Relaxed point defects in CaLaGa3O7 (Cmm2)

Each is one defect in a periodic cell, named by the atoms that it adds and removes. Nearby atoms may have rearranged, and its site needn't be the most stable one. Unless it was free, the lattice is the bulk crystal's, which may come from another functional.

O in place of one Ca atom (Ca3Ga12La4O29, charge -4), loosely relaxed in r2SCAN:
48
Lattice="-5.5583 -5.6862 5.2667 5.5583 -5.6862 5.2667 -5.5583 5.6862 5.2667" pbc="T T T"
O -1.103 0.002 2.298
Ga 0.12 -1.426 2.474
O -3.32 -1.476 3.709
O -3.318 1.473 3.706
O -0.017 -1.669 4.326
Ca -1.71 0.001 4.853
Ca 3.839 -5.682 5.295
La -0.004 -3.853 5.26
La -5.569 1.875 5.278
O 1.602 -5.694 6.245
O -3.878 0.004 6.23
O -1.241 -5.688 6.317
O -6.866 -3.27 6.719
O -6.868 3.275 6.717
O 1.47 -2.329 6.796
O -0.166 -0.002 6.79
O -1.336 -2.614 6.865
O -4.293 -2.914 7.068
O -4.292 2.924 7.062
O -4.044 -5.683 7.747
Ga -5.438 -4.256 7.743
Ga 0.007 -1.599 7.685
Ga -8.233 -2.882 7.861
Ga -8.231 2.883 7.86
Ga -2.748 -8.542 8.041
Ga -1.941 -5.684 8.005
Ga 1.552 -5.687 8.05
Ga -2.744 -2.826 8.036
Ga -3.807 0.003 8.037
Ga -7.175 -0.002 8.141
O -0.105 -5.683 8.88
O -5.455 -0.011 8.876
O -7.662 -1.555 8.99
O -7.647 1.559 8.986
O -3.056 -1.349 9.071
O -3.089 1.366 9.086
O -2.274 -7.17 9.156
O -2.275 -4.197 9.156
O -0.132 -9.671 9.469
O -0.122 -1.706 9.466
O -5.575 -4.014 9.595
Ca -3.843 -5.682 10.333
La -0.012 -7.557 10.543
La -5.568 -1.833 10.538
O -1.523 -5.686 11.59
O -4.087 -3.366 12.068
O -6.9 -3.082 12.137
Ga -5.552 -4.094 12.955

O in place of one Ca atom (Ca3Ga12La4O29, charge -1, atomic moments summing to 0.9 μB), loosely relaxed in r2SCAN:
48
Lattice="-5.5583 -5.6862 5.2667 5.5583 -5.6862 5.2667 -5.5583 5.6862 5.2667" pbc="T T T"
Ga 0.135 -1.413 2.522
Ga -2.679 -2.714 2.65
Ga -2.729 2.778 2.723
O -3.313 -1.411 3.796
O -3.295 1.458 3.884
O 2.49 -4.301 4.019
O 0.009 -1.437 4.335
La 0.039 -3.703 5.199
Ca -1.779 -0.093 5.236
Ca 4.1 -5.566 5.341
La -5.632 -1.879 5.451
La -5.351 1.787 5.65
O -1.069 -5.627 6.444
O -3.828 0.085 6.448
O 1.205 -5.65 6.459
O -1.527 -2.27 6.66
O -5.13 -5.593 6.844
O -6.908 3.624 6.834
O -6.989 -3.56 6.864
O 1.437 -2.401 6.864
O -4.224 2.972 7.285
O -4.455 -2.57 7.371
Ga -0.037 -1.606 7.597
Ga -5.383 -4.102 7.836
Ga -2.679 -2.72 8.087
Ga -2.644 -8.582 8.201
Ga -1.685 -5.704 8.193
Ga -7.173 0.037 8.219
Ga 1.468 -5.633 8.262
Ga -3.764 -0.028 8.257
O -2.931 -4.463 8.653
O -7.64 -1.542 9.021
O -5.458 0.04 8.988
O -7.568 1.652 9.001
O -0.809 -2.927 9.085
O -2.364 -7.096 9.222
O -0.121 -5.641 9.184
O -2.999 -1.342 9.304
O -0.122 -9.55 9.532
O -0.063 -1.645 9.477
O -5.685 -4.159 9.637
Ca -3.828 -5.598 10.549
La -5.523 -1.933 10.476
O -1.524 -5.617 11.665
O -4.011 -3.334 12.065
O -5.609 -5.609 12.2
O -6.838 -2.991 12.234
Ga -5.462 -3.987 13.027

O in place of one Ca atom (Ca3Ga12La4O29, charge -3, atomic moments summing to 0.9 μB), loosely relaxed in r2SCAN:
48
Lattice="-5.5583 -5.6862 5.2667 5.5583 -5.6862 5.2667 -5.5583 5.6862 5.2667" pbc="T T T"
O -1.148 0.007 2.192
Ga 0.198 -1.431 2.485
Ga -2.681 -2.772 2.632
O -3.331 -1.453 3.739
O -3.335 1.457 3.736
O -0.039 -1.615 4.309
Ca -1.744 0.003 4.963
La 0.001 -3.851 5.252
O -3.902 0 6.231
O -1.23 -5.685 6.323
O 1.594 -5.688 6.252
O -6.873 -3.433 6.773
O -1.33 -2.579 6.841
O 1.496 -2.345 6.796
O -0.115 0.001 6.813
O -6.872 3.435 6.771
O -4.287 -2.893 7.059
O -4.287 2.895 7.057
O -4.058 -5.685 7.687
Ga 0.031 -1.606 7.685
Ga -5.358 -4.252 7.757
Ga -8.243 -2.91 7.898
Ga -2.724 -8.568 8.022
Ga -1.941 -5.688 8.002
Ga -2.722 -2.804 8.022
Ga -3.835 0 8.037
Ga 1.523 -5.686 8.054
Ga -7.186 0 8.143
O -0.118 -5.688 8.906
O -5.472 -0.003 8.885
O -7.638 -1.572 8.977
O -7.63 1.576 8.976
O -2.295 -7.175 9.134
O -2.295 -4.198 9.133
O -3.09 -1.357 9.073
O -3.096 1.359 9.075
O -0.139 -9.639 9.466
O -0.14 -1.737 9.463
O -5.593 -4.067 9.58
Ca -3.822 -5.687 10.383
La -0.013 -7.551 10.538
La -0.013 -3.821 10.538
La -5.557 -1.833 10.525
Ca -1.736 0 10.475
O -1.547 -5.688 11.59
O -4.062 -3.338 12.068
O -6.889 -3.109 12.108
Ga -5.527 -4.08 12.954

O in place of one La atom (Ca4Ga12La3O29, charge -1, atomic moments summing to 1.7 μB), loosely relaxed in r2SCAN:
48
Lattice="-5.5583 -5.6862 5.2667 5.5583 -5.6862 5.2667 -5.5583 5.6862 5.2667" pbc="T T T"
O -0.078 -0.082 1.647
Ga 0.007 -1.645 2.523
Ga -2.711 -2.834 2.813
Ga 2.707 -2.802 2.76
Ga -2.872 2.842 2.759
O -2.718 -1.158 3.573
O -3.783 1.541 3.754
O 2.356 -4.195 3.916
O -2.406 -4.239 3.962
O 0.018 -1.685 4.333
Ca -1.714 -0.111 5.303
Ca -3.767 -5.645 5.435
Ca 3.732 -5.514 5.395
La -0.021 -3.777 5.382
La -5.54 1.615 5.547
O -1.436 -5.667 6.306
O 1.452 -5.641 6.295
O -3.701 0.264 6.454
O -1.431 -2.228 6.829
O -4.182 3.21 6.813
O 1.385 -2.252 6.857
O -6.85 3.016 6.947
O -7.16 -3.605 6.995
O -3.931 -3.729 7.051
Ga -5.575 -4.131 7.763
Ga -0.025 -1.44 7.759
Ga -2.69 -2.858 8.025
Ga -1.654 -5.7 8.088
Ga 1.675 -5.709 8.075
Ga -7.276 0.015 8.215
Ga -3.862 0.013 8.214
O 0.013 -6.556 8.758
O -2.813 -6.838 8.853
O -5.568 0.073 8.942
O -1.699 -4.117 9.005
O -7.866 -1.488 9.146
O -3.283 -1.498 9.13
O 0.011 -10.23 9.566
O -5.59 -4.083 9.599
O -0.042 -1.237 9.555
O 0.027 -6.564 10.153
Ca -3.841 -5.853 10.593
La -5.563 -1.882 10.6
O -1.845 -5.473 11.71
O -5.559 -5.541 12.112
O -6.895 -3.028 12.317
O -4.194 -3.027 12.311
Ga -5.544 -3.998 13.092

O in place of one La atom (Ca4Ga12La3O29, charge -3), loosely relaxed in r2SCAN:
48
Lattice="-5.5583 -5.6862 5.2667 5.5583 -5.6862 5.2667 -5.5583 5.6862 5.2667" pbc="T T T"
O -0.023 -0.084 1.674
Ga 0.016 -1.673 2.521
Ga -2.714 -2.841 2.79
Ga 2.721 -2.841 2.754
Ga -2.871 2.842 2.769
O -2.679 -1.164 3.549
O -3.665 1.499 3.772
O -2.378 -4.193 3.998
O 2.363 -4.182 3.97
O 0.01 -1.696 4.34
Ca -1.73 -0.11 5.319
Ca -3.837 -5.551 5.383
Ca 3.828 -5.518 5.363
La -0.003 -3.798 5.422
La -5.557 1.624 5.441
O -1.501 -5.633 6.266
O 1.51 -5.634 6.261
O -3.596 0.318 6.525
O -1.407 -2.271 6.85
O 1.388 -2.278 6.86
O -6.86 3.038 6.928
O -4.209 3.116 6.856
O -7.157 -3.609 7.009
O -3.97 -3.629 7.011
Ga -5.567 -4.109 7.756
Ga -0.009 -1.468 7.839
Ga -2.697 -2.855 8.03
Ga -1.672 -5.736 8.072
Ga 1.681 -5.731 8.067
Ga -3.85 0.036 8.245
Ga -7.28 0.041 8.252
O 0.007 -6.437 8.514
O -2.867 -6.861 8.817
O -1.897 -4.19 9.038
O -5.563 0.087 8.95
O -7.85 -1.488 9.15
O -3.288 -1.496 9.139
O 0.006 -10.158 9.592
O -5.56 -4.059 9.596
O -0.031 -1.699 9.604
O -0.016 -6.397 10.006
Ca -3.819 -5.797 10.583
La -5.556 -1.83 10.654
O -1.96 -5.394 11.792
O -5.554 -5.571 12.156
O -6.891 -3.05 12.29
O -4.201 -3.048 12.294
Ga -5.547 -3.995 13.16

O in place of one La atom (Ca4Ga12La3O29, charge -5), loosely relaxed in r2SCAN:
48
Lattice="-5.5583 -5.6862 5.2667 5.5583 -5.6862 5.2667 -5.5583 5.6862 5.2667" pbc="T T T"
O -0.001 -0.186 1.719
Ga 0.002 -1.788 2.57
Ga -2.762 -2.816 2.806
Ga -2.798 2.783 2.805
O -2.762 -1.159 3.537
O 2.447 -4.25 3.954
O -2.444 -4.246 3.958
O -3.268 1.442 3.99
O 0 -1.768 4.385
Ca -1.793 -0.115 5.324
La -5.557 1.598 5.295
Ca -3.819 -5.616 5.412
Ca 3.82 -5.621 5.408
La -0.002 -3.872 5.619
O -1.534 -5.82 6.348
O 1.534 -5.825 6.347
O -3.796 0.16 6.47
O -1.556 -2.194 6.861
O 1.551 -2.189 6.862
O -0.005 -0.023 6.934
O -6.886 2.968 6.931
O -4.227 2.97 6.927
O -7.114 -3.654 6.974
O -4.011 -3.65 6.974
Ga -5.562 -4.195 7.777
Ga -0.003 -1.711 7.839
O 0.001 -4.08 7.923
Ga -2.795 -8.503 8.072
Ga -2.763 -2.907 8.072
Ga -1.455 -5.632 8.212
Ga 1.458 -5.628 8.21
Ga -7.233 0.039 8.236
Ga -3.884 0.036 8.235
O -2.794 -6.848 8.809
O -5.558 0.114 9.038
O 0.003 -6.332 9.117
O -7.78 -1.496 9.142
O -3.345 -1.502 9.142
O -2.292 -4.248 9.256
O -5.561 -4.102 9.607
O -0.011 -1.694 9.647
O 0.001 -10.191 9.651
Ca -3.765 -5.797 10.595
La -5.557 -1.868 10.713
O -1.756 -5.529 11.736
O -6.895 -3.184 12.305
O -4.216 -3.195 12.302
Ga -5.558 -4.151 13.184

O in place of one La atom (Ca4Ga12La3O29, charge -2, atomic moments summing to 0.9 μB), loosely relaxed in r2SCAN:
48
Lattice="-5.5583 -5.6862 5.2667 5.5583 -5.6862 5.2667 -5.5583 5.6862 5.2667" pbc="T T T"
O -0.051 -0.084 1.651
Ga 0.004 -1.642 2.542
Ga -2.87 2.843 2.744
Ga -2.732 -2.84 2.814
Ga 2.727 -2.823 2.769
O -2.732 -1.183 3.612
O -3.715 1.518 3.751
O 2.348 -4.21 3.918
O -2.387 -4.238 3.956
O 0.012 -1.671 4.352
Ca -3.86 -5.571 5.344
Ca 3.827 -5.491 5.324
Ca -1.702 -0.11 5.328
La -0.007 -3.781 5.386
La -5.553 1.765 5.455
O -1.445 -5.662 6.303
O 1.467 -5.652 6.294
O -3.689 0.287 6.436
O -1.41 -2.256 6.828
O 1.392 -2.264 6.836
O -4.193 3.184 6.871
O -3.951 -3.678 7.015
O -7.156 -3.613 6.993
O -6.868 3.048 6.967
Ga -5.567 -4.12 7.746
Ga -0.009 -1.479 7.822
Ga -2.691 -2.855 8.01
Ga -1.685 -5.721 8.081
Ga 1.698 -5.724 8.073
Ga -7.26 0.023 8.196
Ga -3.877 0.02 8.187
O 0.009 -6.505 8.756
O -2.803 -6.875 8.886
O -5.566 0.066 8.948
O -1.823 -4.162 9.021
O -7.854 -1.482 9.119
O -3.286 -1.488 9.104
O 0.001 -10.09 9.608
O -5.57 -4.088 9.589
O -0.018 -1.658 9.598
O 0.019 -6.438 10.161
Ca -3.848 -5.822 10.601
La -5.558 -1.882 10.609
O -1.865 -5.438 11.702
O -5.555 -5.565 12.179
O -6.899 -3.044 12.285
O -4.204 -3.037 12.293
Ga -5.553 -3.983 13.163

O in place of one La atom (Ca4Ga12La3O29, charge -4, atomic moments summing to 0.9 μB), loosely relaxed in r2SCAN:
48
Lattice="-5.5583 -5.6862 5.2667 5.5583 -5.6862 5.2667 -5.5583 5.6862 5.2667" pbc="T T T"
O -0.003 -0.17 1.722
Ga 0 -1.772 2.573
Ga -2.748 -2.847 2.798
Ga 2.748 -2.843 2.803
Ga -2.78 2.775 2.822
O -2.767 -1.212 3.582
O -3.226 1.413 3.99
O -0.003 -1.78 4.39
Ca -1.781 -0.074 5.298
Ca -3.819 -5.601 5.403
Ca 3.814 -5.599 5.404
La -5.557 1.605 5.354
La -0.002 -3.857 5.609
O -1.55 -5.778 6.339
O 1.55 -5.785 6.337
O -3.784 0.149 6.461
O -7.119 -3.638 6.949
O -4.006 -3.636 6.949
O -1.473 -2.281 6.936
O 1.47 -2.281 6.938
O -6.884 2.985 6.927
O -4.229 2.99 6.925
Ga -5.561 -4.168 7.755
Ga -0.002 -1.569 7.866
O 0.004 -4.271 8.061
Ga -2.782 -2.911 8.087
Ga -1.575 -5.654 8.187
Ga 1.575 -5.652 8.185
Ga -7.227 0.03 8.226
Ga -3.89 0.03 8.227
O -2.796 -6.894 8.854
O 0.001 -6.257 9.039
O -5.558 0.141 9.041
O -7.761 -1.503 9.141
O -3.357 -1.504 9.141
O -8.01 1.419 9.215
O -3.11 1.421 9.215
O -2.328 -4.27 9.256
O -0.002 -10.214 9.613
O -5.558 -4.085 9.591
O -0.001 -1.715 9.653
Ca -3.778 -5.743 10.567
La -5.558 -1.875 10.676
O -1.768 -5.541 11.726
O -5.563 -5.666 12.167
O -4.214 -3.163 12.291
O -6.895 -3.144 12.303
Ga -5.558 -4.106 13.166

O in place of one Ga atom (Ca4Ga11La4O29, charge +1), loosely relaxed in r2SCAN:
48
Lattice="-5.5583 -5.6862 5.2667 5.5583 -5.6862 5.2667 -5.5583 5.6862 5.2667" pbc="T T T"
Ga -0.007 -1.682 2.714
O -3.288 -1.482 3.828
O -3.007 1.359 3.844
O -0.012 -1.65 4.495
Ca -3.824 -5.411 5.311
Ca 3.838 -5.443 5.318
La -5.55 -1.908 5.373
Ca -1.894 -0.2 5.371
La -5.552 1.894 5.449
La -0.004 -3.776 5.648
O -4.068 0.001 6.318
O -1.551 -5.619 6.369
O 1.555 -5.609 6.366
O -3.984 -3.355 6.541
O -4.201 3.247 7.017
O -6.93 3.287 6.984
O -1.392 -2.408 7.135
O 1.428 -2.354 7.087
O -5.544 -5.593 7.154
Ga 2.691 -8.551 7.944
O -5.565 -4.316 7.876
Ga 0.01 -1.468 7.947
Ga -2.687 -8.572 7.951
Ga -8.177 -2.915 7.997
Ga -2.942 -2.939 7.996
Ga -7.126 0.046 8.133
Ga -3.966 0.021 8.13
Ga -1.676 -5.682 8.187
Ga 1.663 -5.666 8.183
O -2.837 1.235 8.89
O -8.226 1.277 8.91
O -0.006 -5.491 8.972
O -7.416 -1.575 8.99
O -3.688 -1.595 8.996
O -5.541 0.51 8.983
O -2.26 -7.195 9.102
O -2.61 -4.371 9.103
O -5.607 -4.446 9.178
O 0.008 -9.696 9.477
O 0.017 -1.426 9.749
La -5.557 -1.679 10.618
Ca -3.666 -5.926 10.653
O -1.48 -5.679 11.589
O -1.553 -9.071 11.837
O -6.916 -3.165 11.979
O -4.204 -3.165 11.99
O -5.569 -5.671 12.118
Ga -5.562 -4.04 12.936

O in place of one Ga atom (Ca4Ga11La4O29, charge -1), loosely relaxed in r2SCAN:
48
Lattice="-5.5583 -5.6862 5.2667 5.5583 -5.6862 5.2667 -5.5583 5.6862 5.2667" pbc="T T T"
Ga -0.018 -1.482 2.476
Ga 2.744 -2.945 2.808
O -3.307 -1.402 3.69
O -3.41 1.49 3.812
O -0.132 -1.524 4.315
Ca -1.907 -0.086 5.11
Ca -3.709 -5.244 5.33
La 0.046 -3.774 5.276
La -5.403 -1.946 5.409
La -5.612 1.835 5.382
O -1.512 -5.705 6.339
O 1.487 -5.65 6.294
O -3.961 -0.039 6.317
O -3.783 -3.108 6.354
O -5.337 -5.725 6.75
O -7.046 3.439 6.741
O 1.612 -2.233 6.828
O -0.269 -0.06 6.852
O -1.114 -2.86 7.074
O -4.463 2.748 7.275
O -6.674 -3.106 7.361
Ga 0.065 -1.634 7.758
Ga -2.819 -2.976 7.877
Ga -1.749 -5.748 8.142
Ga 1.488 -5.633 8.09
Ga -3.805 -0.061 8.128
Ga -7.153 0.053 8.14
Ga -8.344 -2.734 8.188
O -5.618 -3.324 8.413
O -5.48 0.018 8.948
O -0.111 -5.73 9.009
O -2.626 -4.389 9.045
O -3.147 -1.55 9
O -7.728 1.585 9.015
O -2.52 -7.154 9.094
O -2.925 1.236 9.12
O -7.929 -1.269 9.195
O 0.076 -9.746 9.483
O -6.113 -3.961 9.575
O 0.067 -1.703 9.551
Ca -1.574 -0.238 10.534
Ca -3.787 -5.809 10.573
La -5.614 -1.767 10.611
O -1.557 -5.659 11.609
O -4.176 -3.405 12.029
O -6.959 -3.077 12.173
Ga -5.636 -4.121 12.959
Ga -2.814 -2.808 13.131

O in place of one Ga atom (Ca4Ga11La4O29, charge -3), loosely relaxed in r2SCAN:
48
Lattice="-5.5583 -5.6862 5.2667 5.5583 -5.6862 5.2667 -5.5583 5.6862 5.2667" pbc="T T T"
O -0.248 0.041 1.703
Ga -0.057 -1.599 2.516
Ga -2.848 -2.78 2.797
O -3 -1.355 3.912
O -2.943 1.358 3.87
O 0.089 -1.57 4.323
Ca -3.895 -5.608 5.348
Ca -1.679 -0.014 5.339
La 0.177 -3.819 5.374
O -1.276 -5.331 6.265
O -4.13 -0.022 6.305
O 1.684 -5.656 6.386
O -2.133 -6.473 6.612
O -1.357 -2.175 6.839
O -3.967 -3.517 6.877
O -6.993 3.156 6.937
O -4.209 3.235 6.953
O -6.728 -2.891 7.109
O 1.357 -2.72 7.096
Ga -5.465 -4.039 7.831
Ga 0.11 -1.534 7.79
Ga -2.643 -2.88 8.016
Ga -2.775 -8.494 8.079
Ga -8.248 -2.86 8.118
Ga -7.317 0.003 8.145
Ga -4.029 -0.005 8.09
Ga 1.687 -5.676 8.214
O 0.089 -5.668 9.049
O -3.204 -1.38 8.971
O -5.666 -0.02 8.984
O -8.193 1.376 9.014
O -3.385 1.41 9.111
O -8.066 -1.367 9.151
O -2.201 -3.967 9.384
O -2.254 -7.452 9.46
O -0.158 -9.894 9.632
O -5.462 -4.016 9.645
O -0.036 -1.521 9.592
Ca -3.503 -5.659 10.231
Ca -1.846 -0.107 10.437
La -0.137 -7.489 10.465
La -0.145 -3.882 10.526
La -5.825 -1.763 10.781
O -1.607 -5.646 11.622
O -5.033 -5.653 12.184
O -7.108 -3.64 12.174
O -4.496 -2.768 12.506
Ga -5.575 -4.157 13.099

Ca in place of one O atom (Ca5Ga12La4O27, charge +2), loosely relaxed in r2SCAN:
48
Lattice="-5.5583 -5.6862 5.2667 5.5583 -5.6862 5.2667 -5.5583 5.6862 5.2667" pbc="T T T"
O -0.218 0.052 1.645
Ga 0.026 -1.541 2.486
Ga -2.819 2.798 2.778
Ga -2.778 -2.917 2.922
O -2.986 1.296 3.833
O -3.261 -1.463 3.894
O 0.116 -1.573 4.295
La -0.058 -3.828 5.237
La -5.528 -1.743 5.296
Ca -1.718 -0.152 5.318
Ca -3.797 -5.474 5.386
Ca 3.771 -4.898 5.368
La -5.164 1.834 5.429
O 1.821 -5.993 6.256
O -1.554 -5.617 6.372
O -4.01 0.005 6.367
O -1.473 -2.295 6.637
O -4.205 -3.366 6.697
O -4.033 3.498 6.817
O -6.961 -3.11 6.876
O 1.154 -2.916 7.125
O -6.814 2.965 7.091
Ga -2.911 -2.592 7.745
Ga -5.564 -4.031 7.796
Ga -0.113 -1.721 7.811
Ga -2.785 -8.507 8.032
Ga 1.729 -5.722 8.071
Ga -7.198 -0.049 8.094
Ga -1.642 -5.502 8.184
Ga -3.835 -0.254 8.203
O 0.064 -5.515 8.902
O -2.509 -4.046 8.981
O -5.557 -0.249 8.982
O -3.39 1.432 9.05
O -2.243 -7.063 9.065
O -8.08 -1.405 9.083
O -7.844 1.338 9.187
O 0.034 -9.675 9.53
O -5.486 -3.948 9.593
O -0.509 -1.786 9.59
Ca -3.766 -5.695 10.453
Ca -2.591 -2.312 10.603
La -6.068 -1.909 10.694
O -1.522 -5.641 11.555
O -5.272 -5.822 12.236
O -7.019 -3.501 12.187
O -4.104 -3.218 12.151
Ga -5.479 -4.183 13.001

Ca in place of one O atom (Ca5Ga12La4O27, charge +3, atomic moments summing to 0.6 μB), loosely relaxed in r2SCAN:
48
Lattice="-5.5583 -5.6862 5.2667 5.5583 -5.6862 5.2667 -5.5583 5.6862 5.2667" pbc="T T T"
O -0.157 0.055 1.673
Ga 0.023 -1.563 2.483
Ga 2.756 -2.84 2.752
Ga -2.843 2.79 2.767
Ga -2.758 -2.916 2.943
O -2.923 1.288 3.828
O -3.223 -1.465 3.924
O 0.151 -1.623 4.291
Ca 3.841 -4.979 5.343
La -0.013 -3.857 5.295
La -5.526 -1.759 5.287
Ca -1.725 -0.134 5.322
Ca -3.809 -5.471 5.35
La -5.284 1.853 5.358
O 1.828 -5.938 6.257
O -3.993 0.031 6.339
O -1.592 -5.58 6.375
O -1.477 -2.198 6.633
O -4.237 -3.329 6.726
O -4.058 3.425 6.789
O -6.987 -3.118 6.862
O -6.858 3.014 7.034
O 1.063 -2.933 7.253
Ga -2.802 -2.825 7.656
Ga -5.612 -4.019 7.813
Ga -0.131 -1.633 7.847
Ga 1.775 -5.736 8.081
Ga -7.196 -0.06 8.087
Ga -3.916 -0.093 8.136
Ga -1.59 -5.573 8.185
O 0.099 -5.553 8.908
O -2.403 -4.071 8.999
O -5.537 -0.34 8.977
O -2.227 -7.101 9.052
O -8.112 -1.397 9.07
O -3.396 1.442 9.085
O -7.774 1.343 9.189
O 0.077 -9.685 9.546
O -5.386 -3.889 9.598
O -0.693 -1.632 9.585
Ca -3.758 -5.723 10.425
Ca -2.746 -2.288 10.607
La -6.167 -1.939 10.698
O -1.49 -5.616 11.551
O -5.186 -5.799 12.241
O -7.033 -3.565 12.206
O -4.126 -3.154 12.199
Ga -5.456 -4.173 13.015

Ca in place of one La atom (Ca5Ga12La3O28, charge -1), loosely relaxed in r2SCAN:
48
Lattice="-5.5583 -5.6862 5.2667 5.5583 -5.6862 5.2667 -5.5583 5.6862 5.2667" pbc="T T T"
O -0.008 -0.07 1.638
Ga -0.009 -1.686 2.487
Ga -2.744 -2.834 2.705
Ga 2.741 -2.835 2.732
Ga -2.807 2.857 2.76
O -2.843 -1.272 3.646
O -3.454 1.49 3.813
O -0.013 -1.682 4.305
Ca 3.826 -5.639 5.258
Ca -3.816 -5.546 5.274
Ca -1.75 -0.125 5.283
La -5.561 1.73 5.324
La -0.001 -3.803 5.416
Ca -5.542 -1.942 5.54
O -1.498 -5.592 6.326
O 1.51 -5.617 6.324
O -3.974 -0.094 6.334
O -6.901 3.078 6.827
O -4.115 -3.365 6.912
O -1.405 -2.307 6.864
O 1.395 -2.335 6.878
O -4.249 3.011 6.882
O -6.958 -3.291 6.951
Ga -5.55 -4.149 7.796
Ga 0.001 -1.498 7.807
Ga -2.747 -2.844 8.01
Ga -1.603 -5.735 8.137
Ga 1.603 -5.733 8.138
Ga -7.216 0.002 8.135
Ga -3.897 -0.006 8.131
O -2.75 -6.934 8.901
O -0.001 -6.1 8.987
O -5.554 0.119 8.958
O -2.092 -4.193 9.08
O -3.288 -1.471 9.122
O -7.857 -1.439 9.133
O -8.006 1.408 9.065
O -3.072 1.376 9.064
O 0.005 -9.737 9.643
O -5.543 -4.138 9.606
O -0.009 -1.529 9.599
Ca -3.808 -5.731 10.543
La -5.556 -1.825 10.606
O -1.586 -5.74 11.603
O -5.558 -5.574 12.19
O -4.207 -3.088 12.186
O -6.902 -3.042 12.217
Ga -5.561 -3.976 13.114

La in place of one O atom (Ca4Ga12La5O27, charge +1), loosely relaxed in r2SCAN:
48
Lattice="-5.5583 -5.6862 5.2667 5.5583 -5.6862 5.2667 -5.5583 5.6862 5.2667" pbc="T T T"
O -0.868 -0.073 1.634
Ga -0.097 -1.516 2.51
Ga -2.831 2.84 2.784
Ga -2.826 -3.029 2.895
O 1.841 -3.821 3.753
O -3.185 -1.515 3.841
O -3.019 1.324 3.81
O 0.015 -1.501 4.306
La -0.129 -3.836 5.219
Ca 3.46 -4.384 5.278
Ca -1.684 -0.138 5.301
La -5.36 -1.779 5.422
La -5.092 1.716 5.527
O 1.744 -5.879 6.245
O -1.457 -5.741 6.409
O -3.854 0.004 6.403
O -4.173 -3.957 6.719
O -1.556 -2.443 6.735
O -4.118 3.759 6.779
O -6.881 -2.989 6.959
O 1.254 -2.761 6.969
O -6.788 2.814 7.132
Ga -0.153 -1.735 7.73
Ga -5.697 -4.241 7.753
Ga -3.138 -2.815 7.801
Ga -2.855 -8.282 7.974
Ga 1.771 -5.748 8.073
Ga -7.033 -0.091 8.114
Ga -1.546 -5.518 8.218
Ga -3.482 -0.132 8.298
O 0.146 -5.606 8.979
O -5.405 -0.209 8.998
O -2.24 -6.999 9.128
O -2.324 -4.091 9.118
O -7.956 -1.429 9.112
O -7.888 1.238 9.158
O -0.062 -9.558 9.496
O -5.587 -4.179 9.564
O -0.14 -1.851 9.559
Ca -3.768 -5.646 10.448
La -2.338 -1.958 10.476
Ca -9.377 -0.042 10.539
La -5.919 -1.944 10.589
O -1.354 -5.702 11.583
O -4.125 -3.233 12.095
O -5.365 -5.777 12.226
O -7.09 -3.341 12.154
Ga -5.606 -4.13 12.977

La in place of one O atom (Ca4Ga12La5O27, charge +2, atomic moments summing to 0.6 μB), loosely relaxed in r2SCAN:
48
Lattice="-5.5583 -5.6862 5.2667 5.5583 -5.6862 5.2667 -5.5583 5.6862 5.2667" pbc="T T T"
O -0.72 -0.021 1.641
Ga -0.049 -1.495 2.517
Ga -2.831 2.834 2.795
Ga -2.809 -2.997 2.94
O -2.986 1.325 3.838
O -3.217 -1.486 3.855
O 0.087 -1.519 4.312
La -0.106 -3.853 5.208
Ca -3.827 -5.637 5.324
Ca 3.515 -4.502 5.328
La -5.457 -1.754 5.337
Ca -1.672 -0.17 5.302
La -5.015 1.742 5.539
O 1.746 -5.894 6.258
O -1.502 -5.702 6.4
O -3.88 -0.059 6.379
O -4.207 -3.707 6.681
O -1.5 -2.394 6.668
O -4.066 3.735 6.805
O -6.905 -2.975 6.946
O 1.248 -2.837 6.984
O -6.771 2.856 7.155
Ga -3.016 -2.742 7.715
Ga -0.103 -1.764 7.742
Ga -5.664 -4.154 7.767
Ga -2.82 -8.346 7.997
Ga 1.753 -5.714 8.085
Ga -7.117 -0.08 8.094
Ga -1.569 -5.515 8.211
Ga -3.668 -0.221 8.255
O 0.119 -5.519 8.968
O -2.428 -4.082 9.039
O -5.48 -0.259 8.975
O -3.619 1.682 8.965
O -2.198 -7.039 9.129
O -8.032 -1.406 9.113
O -7.874 1.267 9.192
O -0.065 -9.611 9.507
O -5.521 -4.088 9.569
O -0.235 -1.916 9.562
Ca -3.765 -5.674 10.465
La -2.409 -2.041 10.53
La -6.014 -1.937 10.615
O -1.413 -5.638 11.565
O -4.102 -3.236 12.124
O -5.333 -5.805 12.245
O -7.076 -3.416 12.162
Ga -5.561 -4.157 12.987

La in place of one Ca atom (Ca3Ga12La5O28, charge +1), loosely relaxed in r2SCAN:
48
Lattice="-5.5583 -5.6862 5.2667 5.5583 -5.6862 5.2667 -5.5583 5.6862 5.2667" pbc="T T T"
O -0.436 -0.001 1.696
Ga -0.039 -1.586 2.556
Ga -2.779 -2.834 2.808
Ga -2.79 2.832 2.808
O -3.001 -1.369 3.856
O -2.996 1.366 3.861
O 0.164 -1.579 4.347
La -3.894 -5.685 5.328
La 0.012 -3.803 5.334
La -5.563 -1.849 5.342
Ca -1.688 -0.004 5.338
La -5.56 1.856 5.333
O -1.502 -5.685 6.324
O 1.584 -5.692 6.313
O -4.115 0.002 6.311
O -4.105 -3.537 6.821
O -1.481 -2.193 6.804
O -4.095 3.544 6.819
O -6.809 -2.898 7.074
O 1.222 -2.794 7.095
O -6.787 2.886 7.091
Ga -5.61 -4.097 7.819
Ga -0.011 -1.588 7.783
Ga -2.776 -8.518 7.936
Ga -2.785 -2.848 7.935
Ga -1.515 -5.684 8.132
Ga 1.782 -5.684 8.128
Ga -7.289 0.002 8.079
Ga -4.041 0.003 8.107
O -2.199 -7.154 9.042
O 0.124 -5.688 8.972
O -2.192 -4.208 9.039
O -3.359 -1.469 9.029
O -5.672 -0.001 8.981
O -3.359 1.476 9.024
O -8.112 -1.35 9.08
O -8.098 1.356 9.094
O -0.117 -9.812 9.597
O -5.392 -4.104 9.608
O -0.128 -1.551 9.602
Ca -3.694 -5.677 10.396
Ca -1.926 0.008 10.39
La -5.533 -1.887 10.6
O -1.57 -5.682 11.542
O -7.024 -3.481 12.076
O -5.173 -5.692 12.217
O -4.305 -2.926 12.335
Ga -5.555 -4.103 13.044
